Relaxed structures from a DFT study of these cases, among others:
- a parallel bilayer of ZrS2 on GaSe in AbbA BcA stacking; sites lettered from the bottom, anions in capitals, strained to a common lattice
- a parallel bilayer of ZrS2 on GaSe in AbbA CaB stacking; sites lettered from the bottom, anions in capitals, strained to a common lattice
- a parallel bilayer of ZrS2 on GaSe midway between AbbA BcA and AbbA CaB stacking; sites lettered from the bottom, anions in capitals, strained to a common lattice
- a parallel bilayer of ZrS2 on GaSe in AbbA AbC stacking; sites lettered from the bottom, anions in capitals, strained to a common lattice
- a parallel bilayer of ZrS2 on GaSe sliding from AbbA BcA to AbbA CaB stacking; sites lettered from the bottom, anions in capitals, strained to a common lattice
- a parallel bilayer of ZrS2 on GaSe with its upper layer shifted 1/6 of the cell's long diagonal from AbbA AbC stacking; sites lettered from the bottom, anions in capitals, strained to a common lattice
- a parallel bilayer of ZrS2 on GaSe with its upper layer shifted 5/12 of the cell's long diagonal from AbbA AbC stacking; sites lettered from the bottom, anions in capitals, strained to a common lattice
- a parallel bilayer of ZrS2 on GaSe with its upper layer shifted 7/12 of the cell's long diagonal from AbbA AbC stacking; sites lettered from the bottom, anions in capitals, strained to a common lattice

They can include metastable forms, forms that only their symmetry keeps from distorting, and reference structures, such as a clean host or a free molecule. Many lattices were held, and may come from another functional.

A free-standing sheet (2 S and 1 Zr atoms), relaxed in r2SCAN+rVV10:
3
Lattice="3.1618 -1.8383 0 3.1618 1.8383 0 0 0 17" pbc="T T F"
S 6.321 0 7.052
Zr 2.108 0 8.5
S 4.219 0 9.948

A free-standing sheet (2 S and 1 Zr atoms), relaxed in r2SCAN+rVV10:
3
Lattice="3.2172 -1.8574 0 3.2172 1.8574 0 0 0 17" pbc="T T F"
S 0 0 7.075
Zr 2.145 0 8.5
S 4.29 0 9.925

A free-standing sheet (2 Ga, 2 S, 2 Se and 1 Zr atoms), relaxed in r2SCAN+rVV10:
7
Lattice="3.2172 -1.8574 0 3.2172 1.8574 0 0 0 25" pbc="T T F"
Se 0 0 6.821
Ga 2.145 0 8
Ga 2.145 0 10.431
Se 0 0 11.611
S 0 0 15.342
Zr 2.145 0 16.766
S 4.29 0 18.19

A free-standing sheet (2 Ga, 2 S, 2 Se and 1 Zr atoms), relaxed in r2SCAN+rVV10 with the layers' lateral shift held:
7
Lattice="3.2172 -1.8574 0 3.2172 1.8574 0 0 0 25" pbc="T T F"
Se 0.012 0 6.942
Ga 2.157 0 8.121
Ga 2.135 0 10.552
Se 6.421 0 11.732
S 1.076 0 15.207
Zr 3.214 0 16.631
S 5.361 0 18.056

A free-standing sheet (2 Ga, 2 S, 2 Se and 1 Zr atoms), relaxed in r2SCAN+rVV10:
7
Lattice="3.2172 -1.8574 0 3.2172 1.8574 0 0 0 25" pbc="T T F"
Se 0 0 7.119
Ga 2.145 0 8.298
Ga 2.145 0 10.729
Se 0 0 11.908
S 2.145 0 15.059
Zr 4.29 0 16.486
S 0 0 17.91

A free-standing sheet (2 Ga, 2 S, 2 Se and 1 Zr atoms), relaxed in r2SCAN+rVV10 with the layers' lateral shift held:
7
Lattice="3.2172 -1.8574 0 3.2172 1.8574 0 0 0 25" pbc="T T F"
Se 6.427 0 7.083
Ga 2.138 0 8.262
Ga 2.151 0 10.693
Se 0.007 0 11.872
S 2.679 0 15.084
Zr 4.826 0 16.51
S 0.537 0 17.934

A free-standing sheet (2 Ga, 2 S, 2 Se and 1 Zr atoms), relaxed in r2SCAN+rVV10 with the layers' lateral shift held:
7
Lattice="3.2172 -1.8574 0 3.2172 1.8574 0 0 0 25" pbc="T T F"
Se 6.431 0 7.052
Ga 2.141 0 8.231
Ga 2.149 0 10.662
Se 0.003 0 11.841
S 3.217 0 15.118
Zr 5.362 0 16.544
S 1.073 0 17.967

A free-standing sheet (2 Ga, 2 S, 2 Se and 1 Zr atoms), relaxed in r2SCAN+rVV10 with the layers' lateral shift held:
7
Lattice="3.2172 -1.8574 0 3.2172 1.8574 0 0 0 25" pbc="T T F"
Se 0.002 0 7.061
Ga 2.146 0 8.24
Ga 2.144 0 10.672
Se 6.432 0 11.85
S 3.755 0 15.113
Zr 5.897 0 16.538
S 1.609 0 17.962

A free-standing sheet (2 Ga, 2 S, 2 Se and 1 Zr atoms), relaxed in r2SCAN+rVV10:
7
Lattice="3.2172 -1.8574 0 3.2172 1.8574 0 0 0 25" pbc="T T F"
Se 0 0 7.088
Ga 2.145 0 8.267
Ga 2.145 0 10.698
Se 0 0 11.877
S 4.29 0 15.101
Zr 0 0 16.527
S 2.145 0 17.95

A free-standing sheet (2 Ga, 2 S, 2 Se and 1 Zr atoms), relaxed in r2SCAN+rVV10 with the layers' lateral shift held:
7
Lattice="3.2172 -1.8574 0 3.2172 1.8574 0 0 0 25" pbc="T T F"
Se 6.425 0 6.932
Ga 2.136 0 8.111
Ga 2.152 0 10.543
Se 0.011 0 11.722
S 5.359 0 15.219
Zr 1.075 0 16.644
S 3.218 0 18.068

A free-standing sheet (2 S and 1 Zr atoms), relaxed in rev-vdW-DF2:
3
Lattice="3.1465 -1.8295 0 3.1465 1.8295 0 0 0 17" pbc="T T F"
S 6.29 0 7.037
Zr 2.098 0 8.5
S 4.199 0 9.963

A free-standing sheet (2 S and 1 Zr atoms), relaxed in rev-vdW-DF2:
3
Lattice="3.1909 -1.8295 0 3.1909 1.8295 0 0 0 17" pbc="T T F"
S 0.003 0 7.049
Zr 2.127 0 8.5
S 4.251 0 9.951

A free-standing sheet (2 Ga and 2 Se atoms), relaxed in rev-vdW-DF2:
4
Lattice="3.2213 -1.8598 0 3.2213 1.8598 0 0 0 19" pbc="T T F"
Se 0 0 7.066
Ga 2.148 0 8.276
Ga 2.148 0 10.724
Se 0 0 11.934

A free-standing sheet (2 S and 1 Zr atoms), relaxed in rev-vdW-DF2:
3
Lattice="3.2213 -1.8598 0 3.2213 1.8598 0 0 0 17" pbc="T T F"
S 0 0 7.072
Zr 2.148 0 8.5
S 4.295 0 9.928

A free-standing sheet (2 Ga, 2 S, 2 Se and 1 Zr atoms), relaxed in rev-vdW-DF2:
7
Lattice="3.2213 -1.8598 0 3.2213 1.8598 0 0 0 25" pbc="T T F"
Se 0 0 6.821
Ga 2.148 0 8.032
Ga 2.148 0 10.481
Se 0 0 11.694
S 0 0 15.318
Zr 2.148 0 16.747
S 4.295 0 18.174

A free-standing sheet (2 Ga, 2 S, 2 Se and 1 Zr atoms), relaxed in rev-vdW-DF2 with the layers' lateral shift held:
7
Lattice="3.2213 -1.8598 0 3.2213 1.8598 0 0 0 25" pbc="T T F"
Se 0.012 0 6.935
Ga 2.159 0 8.146
Ga 2.138 0 10.594
Se 6.429 0 11.807
S 1.077 0 15.193
Zr 3.218 0 16.623
S 5.369 0 18.051

A free-standing sheet (2 Ga, 2 S, 2 Se and 1 Zr atoms), relaxed in rev-vdW-DF2:
7
Lattice="3.2213 -1.8598 0 3.2213 1.8598 0 0 0 25" pbc="T T F"
Se 0 0 7.108
Ga 2.148 0 8.319
Ga 2.148 0 10.767
Se 0 0 11.979
S 2.148 0 15.051
Zr 4.295 0 16.483
S 0 0 17.91

A free-standing sheet (2 Ga, 2 S, 2 Se and 1 Zr atoms), relaxed in rev-vdW-DF2 with the layers' lateral shift held:
7
Lattice="3.2213 -1.8598 0 3.2213 1.8598 0 0 0 25" pbc="T T F"
Se 6.435 0 7.072
Ga 2.14 0 8.283
Ga 2.154 0 10.732
Se 0.008 0 11.944
S 2.683 0 15.074
Zr 4.832 0 16.506
S 0.538 0 17.933

A free-standing sheet (2 Ga, 2 S, 2 Se and 1 Zr atoms), relaxed in rev-vdW-DF2 with the layers' lateral shift held:
7
Lattice="3.2213 -1.8598 0 3.2213 1.8598 0 0 0 25" pbc="T T F"
Se 6.439 0 7.041
Ga 2.144 0 8.252
Ga 2.152 0 10.701
Se 0.003 0 11.913
S 3.221 0 15.108
Zr 5.368 0 16.539
S 1.074 0 17.966

A free-standing sheet (2 Ga, 2 S, 2 Se and 1 Zr atoms), relaxed in rev-vdW-DF2 with the layers' lateral shift held:
7
Lattice="3.2213 -1.8598 0 3.2213 1.8598 0 0 0 25" pbc="T T F"
Se 0.001 0 7.052
Ga 2.149 0 8.262
Ga 2.147 0 10.711
Se 6.44 0 11.922
S 3.759 0 15.103
Zr 5.904 0 16.534
S 1.611 0 17.961

A free-standing sheet (2 Ga, 2 S, 2 Se and 1 Zr atoms), relaxed in rev-vdW-DF2:
7
Lattice="3.2213 -1.8598 0 3.2213 1.8598 0 0 0 25" pbc="T T F"
Se 0 0 7.078
Ga 2.148 0 8.289
Ga 2.148 0 10.737
Se 0 0 11.949
S 4.295 0 15.092
Zr 0 0 16.523
S 2.148 0 17.949

A free-standing sheet (2 Ga, 2 S, 2 Se and 1 Zr atoms), relaxed in rev-vdW-DF2 with the layers' lateral shift held:
7
Lattice="3.2213 -1.8598 0 3.2213 1.8598 0 0 0 25" pbc="T T F"
Se 6.434 0 6.926
Ga 2.139 0 8.137
Ga 2.154 0 10.585
Se 0.01 0 11.798
S 5.366 0 15.205
Zr 1.077 0 16.635
S 3.221 0 18.062

A free-standing sheet (2 S and 1 Zr atoms), relaxed in optB86b-vdW:
3
Lattice="3.1425 -1.8271 0 3.1425 1.8271 0 0 0 17" pbc="T T F"
S 6.282 0 7.035
Zr 2.095 0 8.5
S 4.193 0 9.965

A free-standing sheet (2 S and 1 Zr atoms), relaxed in optB86b-vdW:
3
Lattice="3.1868 -1.8271 0 3.1868 1.8271 0 0 0 17" pbc="T T F"
S 0.003 0 7.047
Zr 2.125 0 8.5
S 4.246 0 9.953

A free-standing sheet (2 S and 1 Zr atoms), relaxed in optB86b-vdW:
3
Lattice="3.2155 -1.8564 0 3.2155 1.8564 0 0 0 17" pbc="T T F"
S 0 0 7.069
Zr 2.144 0 8.5
S 4.287 0 9.931

A free-standing sheet (2 Ga, 2 S, 2 Se and 1 Zr atoms), relaxed in optB86b-vdW:
7
Lattice="3.2155 -1.8564 0 3.2155 1.8564 0 0 0 25" pbc="T T F"
Se 0 0 6.82
Ga 2.144 0 8.033
Ga 2.144 0 10.477
Se 0 0 11.691
S 0 0 15.312
Zr 2.144 0 16.744
S 4.287 0 18.175

A free-standing sheet (2 Ga, 2 S, 2 Se and 1 Zr atoms), relaxed in optB86b-vdW with the layers' lateral shift held:
7
Lattice="3.2155 -1.8564 0 3.2155 1.8564 0 0 0 25" pbc="T T F"
Se 0.013 0 6.933
Ga 2.156 0 8.145
Ga 2.133 0 10.589
Se 6.417 0 11.803
S 1.075 0 15.189
Zr 3.212 0 16.622
S 5.359 0 18.052

A free-standing sheet (2 Ga, 2 S, 2 Se and 1 Zr atoms), relaxed in optB86b-vdW:
7
Lattice="3.2155 -1.8564 0 3.2155 1.8564 0 0 0 25" pbc="T T F"
Se 0 0 7.104
Ga 2.144 0 8.316
Ga 2.144 0 10.76
Se 0 0 11.974
S 2.144 0 15.049
Zr 4.287 0 16.484
S 0 0 17.914

A free-standing sheet (2 Ga, 2 S, 2 Se and 1 Zr atoms), relaxed in optB86b-vdW with the layers' lateral shift held:
7
Lattice="3.2155 -1.8564 0 3.2155 1.8564 0 0 0 25" pbc="T T F"
Se 6.423 0 7.071
Ga 2.136 0 8.283
Ga 2.151 0 10.727
Se 0.009 0 11.941
S 2.678 0 15.07
Zr 4.824 0 16.504
S 0.537 0 17.935

A free-standing sheet (2 Ga, 2 S, 2 Se and 1 Zr atoms), relaxed in optB86b-vdW with the layers' lateral shift held:
7
Lattice="3.2155 -1.8564 0 3.2155 1.8564 0 0 0 25" pbc="T T F"
Se 6.427 0 7.038
Ga 2.14 0 8.25
Ga 2.148 0 10.694
Se 0.003 0 11.908
S 3.215 0 15.106
Zr 5.359 0 16.54
S 1.072 0 17.97

A free-standing sheet (2 Ga, 2 S, 2 Se and 1 Zr atoms), relaxed in optB86b-vdW with the layers' lateral shift held:
7
Lattice="3.2155 -1.8564 0 3.2155 1.8564 0 0 0 25" pbc="T T F"
Se 0.002 0 7.048
Ga 2.145 0 8.26
Ga 2.143 0 10.704
Se 6.428 0 11.917
S 3.753 0 15.101
Zr 5.893 0 16.535
S 1.608 0 17.965

A free-standing sheet (2 Ga, 2 S, 2 Se and 1 Zr atoms), relaxed in optB86b-vdW:
7
Lattice="3.2155 -1.8564 0 3.2155 1.8564 0 0 0 25" pbc="T T F"
Se 0 0 7.076
Ga 2.144 0 8.289
Ga 2.144 0 10.733
Se 0 0 11.945
S 4.287 0 15.087
Zr 0 0 16.521
S 2.144 0 17.95

A free-standing sheet (2 Ga, 2 S, 2 Se and 1 Zr atoms), relaxed in optB86b-vdW with the layers' lateral shift held:
7
Lattice="3.2155 -1.8564 0 3.2155 1.8564 0 0 0 25" pbc="T T F"
Se 6.422 0 6.924
Ga 2.135 0 8.137
Ga 2.151 0 10.58
Se 0.011 0 11.794
S 5.356 0 15.201
Zr 1.075 0 16.633
S 3.215 0 18.064

A free-standing sheet (2 S and 1 Zr atoms), relaxed in LDA with the lattice free:
3
Lattice="3.1236 -1.8034 0 3.1236 1.8034 0 0 0 17" pbc="T T F"
S 0 0 7.055
Zr 2.082 0 8.5
S 4.165 0 9.945

A free-standing sheet (2 S and 1 Zr atoms), relaxed in LDA:
3
Lattice="3.1017 -1.8034 0 3.1017 1.8034 0 0 0 17" pbc="T T F"
S 6.2 0 7.049
Zr 2.068 0 8.5
S 4.139 0 9.951

A free-standing sheet (2 S and 1 Zr atoms), relaxed in LDA:
3
Lattice="3.1454 -1.8034 0 3.1454 1.8034 0 0 0 17" pbc="T T F"
S 0.003 0 7.061
Zr 2.097 0 8.5
S 4.191 0 9.939

A free-standing sheet (2 S and 1 Zr atoms), relaxed in LDA:
3
Lattice="3.1677 -1.8289 0 3.1677 1.8289 0 0 0 17" pbc="T T F"
S 0 0 7.08
Zr 2.112 0 8.5
S 4.224 0 9.92

A free-standing sheet (2 Ga, 2 S, 2 Se and 1 Zr atoms), relaxed in LDA:
7
Lattice="3.1677 -1.8289 0 3.1677 1.8289 0 0 0 25" pbc="T T F"
Se 0 0 6.919
Ga 2.112 0 8.108
Ga 2.112 0 10.511
Se 0 0 11.703
S 0 0 15.221
Zr 2.112 0 16.643
S 4.224 0 18.062

A free-standing sheet (2 Ga, 2 S, 2 Se and 1 Zr atoms), relaxed in LDA with the layers' lateral shift held:
7
Lattice="3.1677 -1.8289 0 3.1677 1.8289 0 0 0 25" pbc="T T F"
Se 0.01 0 7.033
Ga 2.121 0 8.223
Ga 2.103 0 10.626
Se 6.325 0 11.818
S 1.058 0 15.093
Zr 3.165 0 16.516
S 5.28 0 17.936

A free-standing sheet (2 Ga, 2 S, 2 Se and 1 Zr atoms), relaxed in LDA:
7
Lattice="3.1677 -1.8289 0 3.1677 1.8289 0 0 0 25" pbc="T T F"
Se 0 0 7.217
Ga 2.112 0 8.407
Ga 2.112 0 10.809
Se 0 0 12.002
S 2.112 0 14.931
Zr 4.224 0 16.359
S 0 0 17.778

A free-standing sheet (2 Ga, 2 S, 2 Se and 1 Zr atoms), relaxed in LDA with the layers' lateral shift held:
7
Lattice="3.1677 -1.8289 0 3.1677 1.8289 0 0 0 25" pbc="T T F"
Se 6.328 0 7.18
Ga 2.104 0 8.37
Ga 2.119 0 10.772
Se 0.008 0 11.965
S 2.639 0 14.958
Zr 4.752 0 16.385
S 0.529 0 17.804

A free-standing sheet (2 Ga, 2 S, 2 Se and 1 Zr atoms), relaxed in LDA with the layers' lateral shift held:
7
Lattice="3.1677 -1.8289 0 3.1677 1.8289 0 0 0 25" pbc="T T F"
Se 6.331 0 7.144
Ga 2.107 0 8.334
Ga 2.117 0 10.736
Se 0.005 0 11.929
S 3.168 0 15
Zr 5.279 0 16.426
S 1.057 0 17.844

A free-standing sheet (2 Ga, 2 S, 2 Se and 1 Zr atoms), relaxed in LDA with the layers' lateral shift held:
7
Lattice="3.1677 -1.8289 0 3.1677 1.8289 0 0 0 25" pbc="T T F"
Se 0 0 7.15
Ga 2.111 0 8.34
Ga 2.113 0 10.742
Se 0 0 11.934
S 3.697 0 15
Zr 5.806 0 16.426
S 1.584 0 17.844

A free-standing sheet (2 Ga, 2 S, 2 Se and 1 Zr atoms), relaxed in LDA:
7
Lattice="3.1677 -1.8289 0 3.1677 1.8289 0 0 0 25" pbc="T T F"
Se 0 0 7.176
Ga 2.112 0 8.366
Ga 2.112 0 10.769
Se 0 0 11.96
S 4.224 0 14.987
Zr 0 0 16.414
S 2.112 0 17.831

A free-standing sheet (2 Ga, 2 S, 2 Se and 1 Zr atoms), relaxed in LDA with the layers' lateral shift held:
7
Lattice="3.1677 -1.8289 0 3.1677 1.8289 0 0 0 25" pbc="T T F"
Se 6.33 0 7.021
Ga 2.107 0 8.211
Ga 2.116 0 10.613
Se 0.006 0 11.805
S 5.278 0 15.11
Zr 1.058 0 16.534
S 3.167 0 17.953

A free-standing sheet (2 Ga, 2 S, 2 Se and 1 Zr atoms), relaxed in r2SCAN+rVV10 with the layers' lateral shift held:
7
Lattice="3.2172 -1.8574 0 3.2172 1.8574 0 0 0 25" pbc="T T F"
Se 3.215 1.844 7.008
Ga 2.143 -0.013 8.187
Ga 2.147 0.011 10.619
Se 3.219 -1.842 11.798
S 3.217 0.461 15.153
Zr 5.362 0.466 16.579
S 1.073 0.466 18.003
